Relaxed structures: P42/mnm RuO2(101) on P63/mmc Ti2AlC(0001)

2 cells of RuO2(101) on 6 of Ti2AlC(0001), with [10-1] along [1-100]; the film is strained by +2.5% and −2.9% in the plane and −0.1% along its normal. The learned potential PET-MAD placed the film on the substrate, for up to three pairs of terminations. DFT then relaxed up to 6 Å on each side of the interface, with the rest of the substrate held and the rest of the film rigid, and the same atoms of each slab alone.

The strained slab of P42/mnm RuO2(101) alone (40 O and 20 Ru atoms), relaxed in r2SCAN+rVV10:
60
Lattice="0 5.2862 0 -9.156 0 0 0 0 25.6" pbc="T T F"
O -7.404 1.621 7.042
O -2.826 1.621 7.041
O -7.863 4.264 7.042
O -3.285 4.264 7.042
Ru -6.596 0.12 7.758
Ru -2.018 0.12 7.757
Ru -8.671 2.763 7.758
Ru -4.093 2.763 7.757
O -5.071 1.101 8.477
O -0.492 1.101 8.476
O -5.62 3.743 8.476
O -1.041 3.744 8.476
O -7.932 2.528 9.519
O -3.354 2.528 9.519
O -7.335 5.171 9.52
O -2.757 5.171 9.52
Ru -8.793 0.918 10.253
Ru -4.214 0.918 10.253
Ru -6.475 3.561 10.253
Ru -1.897 3.561 10.253
O -5.653 1.935 11.019
O -1.074 1.936 11.02
O -5.037 4.579 11.019
O -0.459 4.579 11.019
O -7.943 0.756 12.049
O -3.365 0.756 12.049
O -7.325 3.399 12.049
O -2.747 3.399 12.049
Ru -6.489 1.771 12.802
Ru -1.911 1.771 12.802
Ru -8.778 4.415 12.802
Ru -4.2 4.415 12.802
O -5.676 0.146 13.55
O -1.098 0.146 13.55
O -5.012 2.788 13.55
O -0.434 2.788 13.55
O -7.316 1.613 14.586
O -2.738 1.613 14.586
O -7.951 4.255 14.585
O -3.373 4.255 14.585
Ru -8.757 2.632 15.351
Ru -4.179 2.632 15.351
Ru -6.511 5.275 15.351
Ru -1.933 5.275 15.351
O -5.029 1.004 16.079
O -0.451 1.004 16.079
O -5.659 3.65 16.078
O -1.081 3.65 16.078
O -7.91 2.484 17.135
O -3.332 2.484 17.135
O -7.356 5.128 17.138
O -2.778 5.128 17.138
Ru -8.882 0.833 17.853
Ru -4.304 0.833 17.853
Ru -6.382 3.477 17.851
Ru -1.804 3.477 17.851
O -5.583 1.968 18.567
O -1.005 1.968 18.567
O -5.104 4.609 18.571
O -0.526 4.609 18.571
